Relaxed crystal structures

Cu3WSbTe3 (R3m), relaxed in r2SCAN:
{"group": "R3m", "cell": {"a": 8.316, "c": 10.231}, "sites": [["W", "3a", 0, 0, 0], ["Sb", "3a", 0, 0, 0.2545], ["Cu", "9b", 0.8341, 0.1659, 0.164], ["Te", "9b", 0.8293, 0.1707, 0.9125]]}

BaAgCuSiTe4 (I-4), relaxed in r2SCAN:
{"group": "I-4", "cell": {"a": 7.374, "c": 9.149}, "sites": [["Ba", "2a", 0, 0, 0], ["Si", "2b", 0, 0, 0.5], ["Cu", "2c", 0, 0.5, 0.25], ["Ag", "2d", 0, 0.5, 0.75], ["Te", "8g", 0.1819, 0.2102, 0.3402]]}

Cu2HgTiTe4 (P-42m), relaxed in r2SCAN:
{"group": "P-42m", "cell": {"a": 6.034, "c": 6.418}, "sites": [["Ti", "1a", 0, 0, 0], ["Hg", "1c", 0, 0, 0.5], ["Cu", "2e", 0.5, 0, 0], ["Te", "4n", 0.2618, 0.2618, 0.2258]]}

CuAu2TaTeSe3 (Cm), relaxed in r2SCAN:
{"group": "Cm", "cell": {"a": 8.445, "b": 8.708, "c": 5.851, "beta": 91.94}, "sites": [["Ta", "2a", 0, 0, 0], ["Cu", "2a", 0.9979, 0, 0.5015], ["Au", "4b", 0.2518, 0.2429, 0.0076], ["Te", "2a", 0.26, 0, 0.2906], ["Se", "2a", 0.7689, 0, 0.2461], ["Se", "4b", 0.9958, 0.2252, 0.7434]]}

CuAu2NbTeSe3 (Cm), relaxed in r2SCAN:
{"group": "Cm", "cell": {"a": 8.439, "b": 8.684, "c": 5.841, "beta": 91.83}, "sites": [["Nb", "2a", 0, 0, 0], ["Cu", "2a", 0.9984, 0, 0.5024], ["Au", "4b", 0.2528, 0.2444, 0.0066], ["Te", "2a", 0.2606, 0, 0.2895], ["Se", "2a", 0.7684, 0, 0.249], ["Se", "4b", 0.9971, 0.2267, 0.7426]]}

CuAu2TaTe4 (P31), relaxed in r2SCAN:
{"group": "P3_1", "cell": {"a": 8.725, "c": 10.689}, "sites": [["Ta", "3a", 0.6687, 0.6693, 0], ["Cu", "3a", -0.0011, 0.8423, 0.1673], ["Au", "3a", 0.4992, 0.8402, 0.1574], ["Au", "3a", 0.493, 0.3389, 0.1757], ["Te", "3a", 0.679, 0.6824, 0.2517], ["Te", "3a", 0.0078, 0.8495, 0.9256], ["Te", "3a", 0.5164, 0.8458, 0.903], ["Te", "3a", 0.5027, 0.33, 0.9203]]}
